Relaxed surfaces of FeCuS2 (Pna21)

Miller indices refer to the conventional cell with roughly a = 6.4 Å, b = 7.4 Å, c = 6.1 Å. A slab's termination, or an adsorbate's site, needn't be the most stable one. Unless it was free, the lattice is the bulk crystal's, which may come from another functional.

A (100) slab with NH3 added as an adsorbate (Cu8Fe8H3NS16), relaxed in r2SCAN with the first 16 atoms held:
36
Lattice="6.1482 0 0 0 7.3692 0 0 0 24.8216" pbc="T T F"
S 5.443 6.477 5.682
S 5.309 2.775 5.86
Cu 3.408 6.456 6.449
S 2.152 4.654 6.778
Fe 6.027 4.672 6.804
Cu 6.113 0.897 6.868
Fe 3.419 2.831 6.939
S 2.258 0.929 6.976
Cu 3.045 4.595 8.913
S 5.337 4.608 9.007
Fe 3.038 0.873 9.091
S 5.295 0.896 9.067
S 2.266 2.748 10.098
Cu 6.138 2.761 10.098
S 2.224 6.403 10.094
Fe 6.107 6.433 10.096
Fe 3.045 2.743 12.223
S 5.297 2.742 12.223
Cu 3.063 6.441 12.231
S 5.343 6.436 12.216
Fe 6.134 4.578 13.225
Cu 0.004 0.921 13.326
S 2.284 0.924 13.334
S 2.239 4.572 13.269
S 5.309 4.525 15.329
Fe 2.98 0.939 15.512
S 5.259 0.868 15.462
Cu 3 4.48 15.458
Cu 0.362 2.693 15.806
Fe 0.028 6.362 16.271
S 2.225 6.399 16.493
S 2.359 2.707 16.709
H 4.247 6.232 17.999
N 5.256 6.19 18.159
H 5.466 5.303 18.603
H 5.508 6.937 18.796

A (100) slab with NH3 added as an adsorbate (Cu8Fe8H3NS16), relaxed in r2SCAN with the first 16 atoms held:
36
Lattice="6.1482 0 0 0 7.3692 0 0 0 24.8216" pbc="T T F"
S 5.443 6.477 5.682
S 5.309 2.775 5.86
Cu 3.408 6.456 6.449
S 2.152 4.654 6.778
Fe 6.027 4.672 6.804
Cu 6.113 0.897 6.868
Fe 3.419 2.831 6.939
S 2.258 0.929 6.976
Cu 3.045 4.595 8.913
S 5.337 4.608 9.007
Fe 3.038 0.873 9.091
S 5.295 0.896 9.067
S 2.266 2.748 10.098
Cu 6.138 2.761 10.098
S 2.224 6.403 10.094
Fe 6.107 6.433 10.096
Fe 3.013 2.739 12.234
S 5.28 2.717 12.226
Cu 3.042 6.448 12.228
S 5.319 6.424 12.216
Fe 6.102 4.551 13.225
S 2.239 0.916 13.333
S 2.208 4.578 13.261
Cu 6.088 0.897 13.38
S 5.323 4.642 15.319
Fe 0.342 6.537 15.318
Cu 3.02 4.601 15.441
Fe 2.978 0.972 15.513
S 5.25 1.002 15.531
Cu 0.102 2.865 16.43
S 2.202 6.467 16.487
S 2.319 2.786 16.603
H 4.288 3.027 18.092
N 5.294 3.109 18.254
H 5.473 4.02 18.658
H 5.568 2.408 18.932
